Computed properties of Rb2K2BeP2 (R3m)

Rb2K2BeP2 was built from Rb4BeP2 (R-3m; itself a constructed crystal) by replacing 50% of the Rb by K in an ordered pattern.

Our DFT code relaxed the cell in r2SCAN, with our DFT code's soft PAW datasets, plane waves to 500 eV, Gaussian smearing of 0.02 eV. That geometry also served for the hybrid HSE06 (Quantum ESPRESSO). A copy was also relaxed with PBEsol (our DFT code).

Computing times, on virtual CPUs of a shared AMD EPYC server
Method | k-points | One run
r2SCAN (our DFT code) | 5×5×5 | 40 s on 1 CPU
PBEsol (our DFT code) | 5×5×5 | 23 s on 1 CPU
r2SCAN+D3(BJ)-ATM (our DFT code) | 5×5×5 | 24 s on 1 CPU
TASK (VASP) | 5×5×5 | not given
HSE06 (Quantum ESPRESSO) | 3×3×3 | not given
M05 (VASP) | 3×3×3 | not given
One run is the wall time to compute the 7-atom cell from scratch, at fixed geometry with those k-points, plus any analysis of its bands, orbitals and charges, which differs between methods.

The formation energy's elemental references include orthorhombic P.

The crystal is trigonal, R3m (No. 160, hexagonal axes), with a = 5.701 Å, c = 25.579 Å. Its sites are Be 3a (0, 0, 0.9988); P 3a (0, 0, 0.9211), 3a (0, 0, 0.0765); Rb 3a (0, 0, 0.7910), 3a (0, 0, 0.6277); K 3a (0, 0, 0.2083), 3a (0, 0, 0.3767).

Band gap (eV): r2SCAN gives 1.41, HSE06 gives 1.66, PBEsol gives 1.04
Formation energy (eV/atom): r2SCAN gives −0.497, PBEsol gives −0.346
Volume per atom (Å³): r2SCAN gives 34.29, PBEsol gives 33.17
Mean static permittivity: r2SCAN gives 8.0
Bulk modulus (GPa): PBEsol gives 18

In r2SCAN the gap is indirect; the valence edge is mainly P p; the conduction edge is mainly Rb s, K s and P s. TASK in the program VASP disagrees on the band gap, giving 3.40 eV. M05 typically makes a semiconductor's gap 0.8 eV too wide. The hybrid M05 in the program VASP disagrees on the band gap, giving 2.72 eV.

At 0 K, r2SCAN finds no imaginary vibration at the zone centre. Its r2SCAN energy of mixing from Rb4BeP2 and K4BeP2 in the R-3m structure is +7 meV/atom.